Relaxed structures: Fm-3m TaN(100) on Fm-3m Na2Se(111)

12 cells of TaN(100) on 6 of Na2Se(111), with [011] along [10-1]; the film is strained by +4.5% and −2.4% in the plane and −0.1% along its normal. The learned potential PET-MAD placed the film on the substrate, for up to three pairs of terminations. DFT then relaxed up to 6 Å on each side of the interface, with the rest of the substrate held and the rest of the film rigid, and the same atoms of each slab alone.

The interface (72 N, 60 Na, 30 Se and 72 Ta atoms), relaxed in r2SCAN+rVV10:
234
Lattice="-9.5255 0 0 2.3814 -12.374 0 0 0 44.8" pbc="T T F"
Na -4.759 -10.997 7.04
Na 0.004 -10.997 7.04
Na -7.14 -6.873 7.04
Na -2.377 -6.873 7.04
Na -4.758 -2.748 7.04
Na 0.004 -2.748 7.04
Se -7.138 -9.623 7.911
Se -2.375 -9.623 7.911
Se -4.756 -5.498 7.911
Se 0.006 -5.498 7.911
Se -7.138 -1.374 7.911
Se -2.375 -1.374 7.911
Na -7.134 -12.368 8.933
Na -2.372 -12.368 8.933
Na -4.753 -8.243 8.933
Na 0.01 -8.243 8.933
Na -7.134 -4.118 8.933
Na -2.372 -4.118 8.933
Na -7.149 -9.627 10.859
Na -2.387 -9.627 10.859
Na -4.768 -5.502 10.859
Na -0.005 -5.502 10.859
Na -7.149 -1.378 10.859
Na -2.387 -1.378 10.859
Se -4.763 -8.249 11.834
Se 0 -8.249 11.834
Se -7.144 -4.125 11.834
Se -2.381 -4.125 11.834
Se -4.763 0 11.834
Se 0 0 11.834
Na -4.763 -10.999 12.807
Na 0 -10.999 12.807
Na -7.144 -6.874 12.807
Na -2.381 -6.874 12.807
Na -4.763 -2.75 12.807
Na 0 -2.75 12.807
Na -4.763 -8.249 14.751
Na 0 -8.249 14.751
Na -7.144 -4.125 14.751
Na -2.381 -4.125 14.751
Na -4.763 0 14.751
Na 0 0 14.751
Se -4.763 -10.999 15.723
Se 0 -10.999 15.723
Se -7.144 -6.874 15.723
Se -2.381 -6.874 15.723
Se -4.763 -2.75 15.723
Se 0 -2.75 15.723
Na -7.144 -9.624 16.695
Na -2.381 -9.624 16.695
Na -4.763 -5.5 16.695
Na 0 -5.5 16.695
Na -7.144 -1.375 16.695
Na -2.381 -1.375 16.695
Na -4.763 -10.999 18.64
Na 0 -10.999 18.64
Na -7.144 -6.874 18.64
Na -2.381 -6.874 18.64
Na -4.763 -2.75 18.64
Na 0 -2.75 18.64
Se -7.144 -9.624 19.612
Se -2.381 -9.624 19.612
Se -4.763 -5.5 19.612
Se 0 -5.5 19.612
Se -7.144 -1.375 19.612
Se -2.381 -1.375 19.612
Na 2.372 -12.37 20.574
Na -4.77 -8.255 20.582
Na 0.018 -8.234 20.605
Na -7.162 -4.127 20.615
Na -2.36 -4.138 20.62
Na -4.752 -0.01 20.555
Na -2.325 -9.629 22.527
Na -4.784 -5.455 22.546
Na -7.16 -1.426 22.508
Na -2.352 -1.428 22.507
Na -7.168 -9.626 22.559
Na 0.036 -5.482 22.615
Se -4.714 -0.077 23.427
Se -4.776 -8.268 23.473
Se 0.047 -8.207 23.535
Se -0.024 -0.044 23.473
Se -7.167 -4.071 23.709
Se -2.349 -4.133 23.654
Na -4.686 -11.137 24.189
Na -2.478 -6.857 24.186
Na -0.043 -11.102 24.35
Na -7.011 -6.805 24.393
Na -4.753 -2.692 24.426
Na -0.026 -2.707 24.456
N -3.388 -5.87 26.627
N -3.554 -11.773 26.673
N -0.335 -11.835 26.744
N -3.428 -8.831 26.698
N -6.65 -11.771 26.815
N -0.333 -8.883 26.808
N -6.603 -8.721 26.754
N -6.587 -5.818 26.796
N -0.198 -5.756 26.839
N -6.096 -2.538 26.813
N 0.188 -2.536 26.829
N -3.09 -2.669 26.892
Ta -1.88 -4.422 26.994
Ta -7.79 -3.994 27.023
Ta -1.901 -10.34 27.107
Ta -5.034 -10.223 27.139
Ta -1.878 -7.387 27.139
Ta 1.176 -7.351 27.113
Ta -4.956 -7.294 27.053
Ta -4.886 -4.329 27.096
Ta -7.466 -0.887 27.125
Ta -4.391 -0.938 27.097
Ta -1.086 -0.861 27.083
Ta 1.367 -10.223 27.155
Ta -0.6 -12.057 29.009
Ta -3.662 -11.919 29.025
Ta -6.697 -8.89 29.042
Ta -3.594 -8.936 29.023
Ta -3.245 -5.686 29.005
Ta -6.385 -5.614 29.005
Ta -6.436 -2.778 29.035
Ta -3.125 -2.668 29.021
Ta 0.143 -2.635 28.997
Ta -6.946 -12.029 29.05
Ta -0.25 -8.719 29.102
Ta -0.24 -5.91 29.061
N 1.1 -10.431 29.238
N -1.937 -10.348 29.196
N -1.968 -7.407 29.22
N -4.992 -7.274 29.169
N -8.006 -7.205 29.211
N -8.111 -4.346 29.169
N -1.518 -4.153 29.155
N -4.726 -4.114 29.243
N -4.691 -1.207 29.22
N -1.459 -1.193 29.212
N -7.736 -1.091 29.24
N -5.271 -10.485 29.261
N -3.604 -11.901 31.241
N -0.474 -11.935 31.248
N -3.479 -8.819 31.245
N -6.384 -5.679 31.241
N -3.236 -5.708 31.227
N 0.156 -2.624 31.243
N -6.813 -11.906 31.264
N -6.618 -8.821 31.269
N -0.223 -8.79 31.288
N -0.105 -5.734 31.268
N -6.251 -2.65 31.264
N -3.009 -2.604 31.255
Ta -7.935 -4.218 31.444
Ta -5.104 -10.367 31.48
Ta 1.216 -10.37 31.472
Ta -1.914 -10.329 31.469
Ta -1.783 -7.305 31.451
Ta -8.058 -7.207 31.467
Ta -4.946 -7.229 31.471
Ta -4.688 -4.133 31.472
Ta -1.544 -4.139 31.46
Ta -4.526 -1.109 31.458
Ta -1.312 -1.08 31.479
Ta -7.659 -1.032 31.482
Ta -7.143 -12.154 33.459
Ta -3.968 -12.154 33.459
Ta -0.793 -12.154 33.459
Ta -6.944 -9.06 33.459
Ta -3.769 -9.06 33.459
Ta -0.594 -9.06 33.459
Ta -6.746 -5.967 33.459
Ta -3.571 -5.967 33.459
Ta -0.396 -5.967 33.459
Ta -6.548 -2.873 33.459
Ta -3.372 -2.873 33.459
Ta -0.197 -2.873 33.459
N -5.477 -10.626 33.599
N -2.302 -10.626 33.599
N 0.873 -10.626 33.599
N -5.278 -7.532 33.599
N -2.103 -7.532 33.599
N 1.072 -7.532 33.599
N -8.255 -4.439 33.599
N -5.08 -4.439 33.599
N -1.905 -4.439 33.599
N -8.057 -1.345 33.599
N -4.882 -1.345 33.599
N -1.706 -1.345 33.599
N -6.977 -12.03 35.635
N -3.801 -12.03 35.635
N -0.626 -12.03 35.635
N -6.778 -8.936 35.635
N -3.603 -8.936 35.635
N -0.428 -8.936 35.635
N -6.58 -5.843 35.635
N -3.404 -5.843 35.635
N -0.229 -5.843 35.635
N -6.381 -2.749 35.635
N -3.206 -2.749 35.635
N -0.031 -2.749 35.635
Ta -5.298 -10.486 35.843
Ta -2.123 -10.486 35.843
Ta 1.052 -10.486 35.843
Ta -5.1 -7.393 35.843
Ta -1.925 -7.393 35.843
Ta 1.251 -7.393 35.843
Ta -8.076 -4.299 35.843
Ta -4.901 -4.299 35.843
Ta -1.726 -4.299 35.843
Ta -7.878 -1.206 35.843
Ta -4.703 -1.206 35.843
Ta -1.528 -1.206 35.843
Ta -4.016 -12.175 37.765
Ta -0.841 -12.175 37.765
Ta 2.334 -12.175 37.765
Ta -6.993 -9.081 37.765
Ta -3.818 -9.081 37.765
Ta -0.643 -9.081 37.765
Ta -6.795 -5.987 37.765
Ta -3.619 -5.987 37.765
Ta -0.444 -5.987 37.765
Ta -6.596 -2.894 37.765
Ta -3.421 -2.894 37.765
Ta -0.246 -2.894 37.765
N -5.489 -10.616 38.105
N -2.314 -10.616 38.105
N 0.861 -10.616 38.105
N -5.291 -7.522 38.105
N -2.116 -7.522 38.105
N 1.059 -7.522 38.105
N -8.268 -4.429 38.105
N -5.093 -4.429 38.105
N -1.917 -4.429 38.105
N -8.069 -1.335 38.105
N -4.894 -1.335 38.105
N -1.719 -1.335 38.105

The strained slab of Fm-3m TaN(100) alone (72 N and 72 Ta atoms), relaxed in r2SCAN+rVV10:
144
Lattice="-9.5255 0 0 2.3814 -12.374 0 0 0 25.6" pbc="T T F"
N -5.993 -2.465 7.03
N -3.267 -11.732 7.135
N -3.069 -8.652 7.079
N -6.055 -5.515 7.073
N -2.841 -2.602 7.08
N 0.13 -8.674 7.219
N -6.216 -8.586 7.151
N -2.908 -5.596 7.172
N 0.218 -5.637 7.23
N -0.155 -11.848 7.282
N -6.437 -11.686 7.269
N 0.412 -2.455 7.269
Ta -1.597 -10.27 7.548
Ta -4.652 -10.088 7.519
Ta 1.741 -10.073 7.535
Ta -1.465 -7.279 7.512
Ta -4.552 -7.07 7.51
Ta -7.646 -6.958 7.528
Ta -1.297 -4.149 7.527
Ta -4.462 -4.031 7.484
Ta -7.527 -3.911 7.522
Ta -1.304 -1.176 7.512
Ta -4.355 -1.065 7.506
Ta -7.319 -0.755 7.529
Ta -6.43 -8.798 9.449
Ta -0.111 -8.846 9.447
Ta -6.174 -5.648 9.417
Ta -5.905 -2.488 9.407
Ta -2.704 -2.445 9.441
Ta -3.474 -11.875 9.461
Ta -0.241 -11.85 9.481
Ta -6.443 -11.708 9.488
Ta -3.094 -8.59 9.465
Ta -3.047 -5.762 9.46
Ta 0.265 -5.485 9.478
Ta 0.294 -2.702 9.472
N 1.414 -10.338 9.642
N -4.746 -10.147 9.617
N -4.776 -7.252 9.627
N -7.879 -7.178 9.619
N -1.329 -7.077 9.623
N -1.45 -4.176 9.623
N -4.41 -4.065 9.581
N -7.533 -1.073 9.62
N -4.269 -0.967 9.648
N -0.939 -0.89 9.593
N -1.802 -10.335 9.653
N -7.53 -4.005 9.654
N -5.845 -2.456 11.634
N -2.703 -2.477 11.65
N -6.474 -11.761 11.692
N -3.312 -11.774 11.671
N -0.079 -11.753 11.681
N -6.254 -8.651 11.665
N -3.079 -8.667 11.664
N 0.074 -8.686 11.663
N -6.086 -5.576 11.653
N -2.901 -5.581 11.668
N 0.307 -5.56 11.687
N 0.471 -2.479 11.674
Ta -4.758 -10.183 11.871
Ta -1.612 -10.25 11.864
Ta 1.599 -10.184 11.884
Ta -7.764 -7.138 11.873
Ta -4.573 -7.111 11.865
Ta -1.371 -7.113 11.878
Ta -7.523 -3.978 11.891
Ta -4.383 -4.015 11.88
Ta -1.219 -4.041 11.863
Ta -7.385 -0.955 11.868
Ta -4.166 -0.909 11.882
Ta -1 -0.932 11.874
Ta -6.803 -12.01 13.87
Ta -3.628 -12.01 13.87
Ta -0.452 -12.01 13.87
Ta -6.604 -8.916 13.87
Ta -3.429 -8.916 13.87
Ta -0.254 -8.916 13.87
Ta -6.406 -5.823 13.87
Ta -3.231 -5.823 13.87
Ta -0.056 -5.823 13.87
Ta -6.207 -2.729 13.87
Ta -3.032 -2.729 13.87
Ta 0.143 -2.729 13.87
N -5.137 -10.482 14.01
N -1.962 -10.482 14.01
N 1.213 -10.482 14.01
N -4.938 -7.388 14.01
N -1.763 -7.388 14.01
N 1.412 -7.388 14.01
N -7.915 -4.295 14.01
N -4.74 -4.295 14.01
N -1.565 -4.295 14.01
N -7.717 -1.201 14.01
N -4.542 -1.201 14.01
N -1.366 -1.201 14.01
N -6.636 -11.885 16.045
N -3.461 -11.885 16.045
N -0.286 -11.885 16.045
N -6.438 -8.792 16.045
N -3.263 -8.792 16.045
N -0.088 -8.792 16.045
N -6.24 -5.698 16.045
N -3.064 -5.698 16.045
N 0.111 -5.698 16.045
N -6.041 -2.605 16.045
N -2.866 -2.605 16.045
N 0.309 -2.605 16.045
Ta -4.958 -10.342 16.253
Ta -1.783 -10.342 16.253
Ta 1.392 -10.342 16.253
Ta -7.935 -7.249 16.253
Ta -4.76 -7.249 16.253
Ta -1.585 -7.249 16.253
Ta -7.736 -4.155 16.253
Ta -4.561 -4.155 16.253
Ta -1.386 -4.155 16.253
Ta -7.538 -1.062 16.253
Ta -4.363 -1.062 16.253
Ta -1.188 -1.062 16.253
Ta -6.851 -12.03 18.175
Ta -3.676 -12.03 18.175
Ta -0.501 -12.03 18.175
Ta -6.653 -8.937 18.175
Ta -3.478 -8.937 18.175
Ta -0.303 -8.937 18.175
Ta -6.455 -5.843 18.175
Ta -3.279 -5.843 18.175
Ta -0.104 -5.843 18.175
Ta -6.256 -2.75 18.175
Ta -3.081 -2.75 18.175
Ta 0.094 -2.75 18.175
N -5.149 -10.472 18.515
N -1.974 -10.472 18.515
N 1.201 -10.472 18.515
N -4.951 -7.378 18.515
N -1.776 -7.378 18.515
N 1.399 -7.378 18.515
N -7.928 -4.285 18.515
N -4.753 -4.285 18.515
N -1.577 -4.285 18.515
N -7.729 -1.191 18.515
N -4.554 -1.191 18.515
N -1.379 -1.191 18.515
